Relaxed structures: Pbcn W2C(010) on P63/mmc LiNbO2(0001)

3 cells of W2C(010) on 10 of LiNbO2(0001), with [001] along [01-10]; the film is strained by +2.6% and −3.4% in the plane and +0.2% along its normal. The learned potential PET-MAD placed the film on the substrate, for up to three pairs of terminations. DFT then relaxed up to 6 Å on each side of the interface, with the rest of the substrate held and the rest of the film rigid, and the same atoms of each slab alone.

The strained slab of Pbcn W2C(010) alone (24 C and 48 W atoms), relaxed in r2SCAN+rVV10:
72
Lattice="-4.3442 -2.5081 0 7.2404 -12.5407 0 0 0 24" pbc="T T F"
C 5.333 -12.59 6.573
C 2.92 -8.409 6.573
C 0.506 -4.229 6.573
W 3.368 -12.234 6.927
W 4.885 -8.765 6.927
W 0.954 -8.054 6.927
W 2.472 -4.584 6.927
W -1.459 -3.874 6.927
W 0.059 -0.404 6.927
C 3.161 -13.844 8.145
W 5.426 -11.043 8.136
W 2.827 -9.956 8.136
C 0.748 -9.664 8.145
W 3.013 -6.863 8.136
W 0.414 -5.776 8.136
C -1.666 -5.483 8.145
W 0.599 -2.683 8.136
W -2 -1.596 8.136
W 3.302 -12.443 9.748
W 0.607 -11.064 9.749
C 4.126 -10.5 9.713
W 0.888 -8.263 9.748
W -1.806 -6.884 9.749
C 1.713 -6.319 9.713
W -1.525 -4.083 9.748
W -4.22 -2.704 9.749
C -0.701 -2.139 9.713
C 1.955 -11.754 11.199
W 5.446 -11.16 11.246
W 2.807 -9.839 11.246
C -0.459 -7.574 11.199
W 3.033 -6.98 11.246
W 0.393 -5.659 11.246
C -2.872 -3.394 11.199
W 0.619 -2.8 11.246
W -2.02 -1.479 11.246
C 5.332 -12.589 12.783
W 3.248 -12.35 12.759
W 0.66 -11.156 12.756
C 2.918 -8.409 12.783
W 0.835 -8.17 12.759
W -1.754 -6.976 12.756
C 0.505 -4.229 12.783
W -1.579 -3.989 12.759
W -4.167 -2.796 12.756
C 3.162 -13.844 14.245
C 0.748 -9.664 14.245
C -1.665 -5.484 14.245
W 5.415 -11.097 14.256
W 2.838 -9.903 14.253
W 3.001 -6.917 14.256
W 0.424 -5.723 14.253
W 0.588 -2.736 14.256
W -1.989 -1.543 14.253
W 3.339 -12.445 15.829
C 4.125 -10.497 15.844
W 4.917 -8.554 15.828
W 0.926 -8.265 15.829
C 1.711 -6.317 15.844
W 2.503 -4.374 15.828
W -1.488 -4.085 15.829
C -0.702 -2.137 15.844
W 0.09 -0.194 15.828
W 5.636 -11.127 17.064
W 2.619 -9.864 17.067
W 3.222 -6.947 17.064
W 0.206 -5.684 17.067
W 0.809 -2.767 17.064
W -2.207 -1.504 17.067
C 1.952 -11.749 17.435
C -0.461 -7.569 17.435
C -2.875 -3.389 17.435

The interface (24 C, 40 Li, 40 Nb, 80 O and 48 W atoms), relaxed in r2SCAN+rVV10:
232
Lattice="-4.3442 -2.5081 0 7.2404 -12.5407 0 0 0 46.08" pbc="T T F"
Li 1.492 -12.518 6.655
Li 0.044 -10.01 6.655
Li -1.404 -7.502 6.655
Li -2.852 -4.994 6.655
Li -4.3 -2.486 6.655
O 5.822 -11.689 7.489
O 4.374 -9.181 7.489
O 2.926 -6.673 7.489
O 1.478 -4.165 7.489
O 0.03 -1.656 7.489
O 2.877 -11.717 7.562
O 1.429 -9.209 7.562
O -0.019 -6.701 7.562
O -1.467 -4.193 7.562
O -2.915 -1.685 7.562
Nb 4.334 -10.875 8.813
Nb 2.886 -8.367 8.813
Nb 1.438 -5.859 8.813
Nb -0.01 -3.351 8.813
Nb -1.458 -0.843 8.813
Nb 2.909 -13.372 8.875
Nb 1.461 -10.864 8.875
Nb 0.013 -8.356 8.875
Nb -1.435 -5.847 8.875
Nb -2.883 -3.339 8.875
O 2.913 -11.696 10.187
O 5.781 -11.711 10.152
O 1.465 -9.188 10.187
O 4.333 -9.203 10.152
O 0.017 -6.68 10.187
O 2.885 -6.695 10.152
O -1.431 -4.172 10.187
O 1.437 -4.187 10.152
O -2.88 -1.664 10.187
O -0.012 -1.679 10.152
Li 4.357 -12.536 11.419
Li 2.909 -10.027 11.419
Li 5.793 -10.038 11.426
Li 1.461 -7.519 11.419
Li 4.345 -7.53 11.426
Li 0.013 -5.011 11.419
Li 2.896 -5.022 11.426
Li -1.435 -2.503 11.419
Li 1.448 -2.514 11.426
Li 0 -0.006 11.426
O 2.896 -13.377 12.69
O 1.448 -10.869 12.69
O 4.344 -10.869 12.69
O 0 -8.361 12.69
O 2.896 -8.361 12.69
O -1.448 -5.852 12.69
O 1.448 -5.852 12.69
O -2.896 -3.344 12.69
O 0 -3.344 12.69
O -1.448 -0.836 12.69
Nb 2.896 -11.705 14.014
Nb 5.792 -11.705 14.014
Nb 1.448 -9.197 14.014
Nb 4.344 -9.197 14.014
Nb 0 -6.688 14.014
Nb 2.896 -6.688 14.014
Nb -1.448 -4.18 14.014
Nb 1.448 -4.18 14.014
Nb -2.896 -1.672 14.014
Nb 0 -1.672 14.014
O 2.896 -13.377 15.337
O 1.448 -10.869 15.337
O 4.344 -10.869 15.337
O 0 -8.361 15.337
O 2.896 -8.361 15.337
O -1.448 -5.852 15.337
O 1.448 -5.852 15.337
O -2.896 -3.344 15.337
O 0 -3.344 15.337
O -1.448 -0.836 15.337
Li 4.344 -12.541 16.605
Li 2.896 -10.033 16.605
Li 5.792 -10.033 16.605
Li 1.448 -7.524 16.605
Li 4.344 -7.524 16.605
Li 0 -5.016 16.605
Li 2.896 -5.016 16.605
Li -1.448 -2.508 16.605
Li 1.448 -2.508 16.605
Li 0 0 16.605
O 2.896 -11.705 17.873
O 5.792 -11.705 17.873
O 1.448 -9.197 17.873
O 4.344 -9.197 17.873
O 0 -6.688 17.873
O 2.896 -6.688 17.873
O -1.448 -4.18 17.873
O 1.448 -4.18 17.873
O -2.896 -1.672 17.873
O 0 -1.672 17.873
Nb 2.896 -13.377 19.197
Nb 1.448 -10.869 19.197
Nb 4.344 -10.869 19.197
Nb 0 -8.361 19.197
Nb 2.896 -8.361 19.197
Nb -1.448 -5.852 19.197
Nb 1.448 -5.852 19.197
Nb -2.896 -3.344 19.197
Nb 0 -3.344 19.197
Nb -1.448 -0.836 19.197
O 2.896 -11.705 20.521
O 5.792 -11.705 20.521
O 1.448 -9.197 20.521
O 4.344 -9.197 20.521
O 0 -6.688 20.521
O 2.896 -6.688 20.521
O -1.448 -4.18 20.521
O 1.448 -4.18 20.521
O -2.896 -1.672 20.521
O 0 -1.672 20.521
Li 1.45 -12.541 21.793
Li 4.346 -12.538 21.797
Li 7.236 -12.538 21.785
Li 2.892 -10.035 21.79
Li -1.445 -7.525 21.816
Li 1.456 -7.515 21.813
Li 4.334 -7.518 21.8
Li -2.888 -5.025 21.795
Li 0.009 -5.015 21.814
Li -1.452 -2.512 21.785
O 2.896 -13.372 23.046
O 5.785 -13.369 23.034
O 1.449 -10.876 23.042
O -2.894 -3.345 23.032
O 4.344 -10.877 23.053
O -0.003 -8.357 23.077
O 2.89 -8.344 23.057
O -1.436 -5.85 23.074
O 1.462 -5.845 23.087
O 0.011 -3.358 23.053
Nb -0.005 -1.675 24.335
Nb 2.891 -11.705 24.381
Nb 5.809 -11.697 24.373
Nb 1.453 -9.213 24.369
Nb 4.336 -9.203 24.353
Nb 0.01 -6.688 24.405
Nb 2.908 -6.673 24.422
Nb -1.457 -4.163 24.38
Nb 1.471 -4.165 24.406
Nb -2.898 -1.68 24.36
O 2.923 -13.372 25.641
O 1.429 -10.899 25.63
O 2.905 -8.38 25.626
O -2.937 -3.341 25.623
O -1.445 -0.837 25.618
O 4.354 -10.885 25.675
O 0.061 -8.369 25.663
O -1.421 -5.809 25.659
O 1.424 -5.842 25.66
O -0.008 -3.308 25.654
Li -0.037 -4.867 26.728
Li 4.341 -12.628 26.847
Li 4.74 -9.489 26.997
Li 1.649 -8.314 27.018
Li -0.062 -1.199 26.977
C 5.706 -13.169 28.571
C 3.264 -9.027 28.588
C 0.909 -4.88 28.614
W 2.321 -13.944 28.885
W 2.324 -10.768 28.889
W -0.136 -9.795 28.912
W -2.527 -5.631 28.875
W -2.459 -2.388 28.882
W -0.073 -6.572 28.979
C -2.492 -4.011 30.218
W 4.402 -12.596 30.267
C 2.333 -12.358 30.255
W 4.603 -9.622 30.255
W 1.957 -8.426 30.27
C -0.115 -8.214 30.276
W 2.169 -5.437 30.332
W -0.44 -4.225 30.292
W -0.206 -1.26 30.254
W 2.219 -13.843 31.769
C 4.5 -11.107 31.772
W 2.439 -10.879 31.772
W 4.135 -7.185 31.782
C 2.076 -6.95 31.793
W 0.011 -6.711 31.792
W -2.61 -5.481 31.769
C -0.33 -2.734 31.776
W -2.394 -2.512 31.756
C 3.535 -14.454 33.326
W 4.368 -12.554 33.3
C 1.119 -10.282 33.334
W 4.631 -9.675 33.304
W 1.945 -8.38 33.312
C -1.302 -6.089 33.334
W 2.216 -5.489 33.313
W -0.467 -4.187 33.303
W -0.193 -1.303 33.301
W 2.192 -13.79 34.832
C 5.703 -13.201 34.798
W 2.455 -10.941 34.834
W -0.221 -9.61 34.832
C 3.289 -9.021 34.798
W 0.042 -6.761 34.834
W -2.635 -5.43 34.832
C 0.876 -4.841 34.798
W -2.371 -2.58 34.834
W 4.398 -12.597 36.336
W 4.591 -9.624 36.341
W 1.985 -8.417 36.336
W 2.178 -5.444 36.341
W -0.428 -4.237 36.336
W -0.235 -1.264 36.341
C 2.322 -12.364 36.363
C -0.092 -8.184 36.363
C -2.505 -4.003 36.363
W 2.217 -13.857 37.858
C 4.495 -11.114 37.868
W 2.43 -10.874 37.863
W -0.196 -9.677 37.858
C 2.082 -6.934 37.868
W 0.016 -6.693 37.863
W -2.61 -5.497 37.858
C -0.331 -2.754 37.868
W -2.397 -2.513 37.863
W 4.444 -12.738 39.212
W 4.546 -9.487 39.213
W 2.03 -8.557 39.212
W 2.133 -5.307 39.213
W -0.383 -4.377 39.212
W -0.281 -1.127 39.213
C 3.524 -14.454 39.512
C 1.11 -10.274 39.512
C -1.303 -6.094 39.512

The strained slab of Pbcn W2C(010) alone (24 C and 48 W atoms), relaxed in r2SCAN+rVV10:
72
Lattice="-4.3442 -2.5081 0 7.2404 -12.5407 0 0 0 24" pbc="T T F"
C 5.706 -13.203 6.516
C 3.292 -9.022 6.516
C 0.878 -4.842 6.516
W 2.323 -14.02 6.817
W 2.334 -10.716 6.816
W -0.09 -9.84 6.817
W -0.08 -6.536 6.816
W -2.504 -5.66 6.817
W -2.493 -2.355 6.816
C 2.329 -12.367 8.13
C -0.085 -8.187 8.131
C -2.498 -4.007 8.13
W 4.395 -12.623 8.246
W 4.606 -9.604 8.244
W 1.982 -8.443 8.246
W 2.193 -5.423 8.244
W -0.432 -4.263 8.246
W -0.22 -1.243 8.244
W 2.221 -13.852 9.699
C 4.5 -11.112 9.715
W 2.436 -10.882 9.699
W -0.193 -9.672 9.7
C 2.087 -6.932 9.715
W 0.022 -6.701 9.699
W -2.606 -5.492 9.699
C -0.326 -2.752 9.715
W -2.391 -2.521 9.699
W 4.364 -12.555 11.236
W 4.637 -9.671 11.237
W 1.951 -8.375 11.236
W 2.223 -5.491 11.236
W -0.463 -4.195 11.236
W -0.19 -1.31 11.236
C 3.536 -14.458 11.259
C 1.122 -10.277 11.259
C -1.291 -6.097 11.259
C 5.707 -13.203 12.729
C 3.294 -9.022 12.729
C 0.881 -4.842 12.729
W 2.197 -13.791 12.763
W 2.46 -10.942 12.765
W -0.216 -9.611 12.763
W 0.047 -6.762 12.765
W -2.63 -5.431 12.763
W -2.367 -2.582 12.765
W 4.403 -12.599 14.267
C 2.326 -12.365 14.294
W 4.596 -9.626 14.273
W 1.99 -8.418 14.267
C -0.087 -8.185 14.294
W 2.183 -5.445 14.273
W -0.424 -4.238 14.267
C -2.5 -4.005 14.294
W -0.231 -1.265 14.273
W 2.222 -13.859 15.79
C 4.5 -11.116 15.799
W 2.434 -10.875 15.794
W -0.191 -9.678 15.79
C 2.087 -6.935 15.799
W 0.021 -6.695 15.794
W -2.605 -5.498 15.79
C -0.327 -2.755 15.799
W -2.393 -2.515 15.794
W 4.448 -12.739 17.143
W 4.551 -9.489 17.144
W 2.035 -8.559 17.143
W 2.137 -5.308 17.144
W -0.379 -4.379 17.143
W -0.276 -1.128 17.144
C 3.529 -14.456 17.443
C 1.115 -10.276 17.443
C -1.298 -6.095 17.443
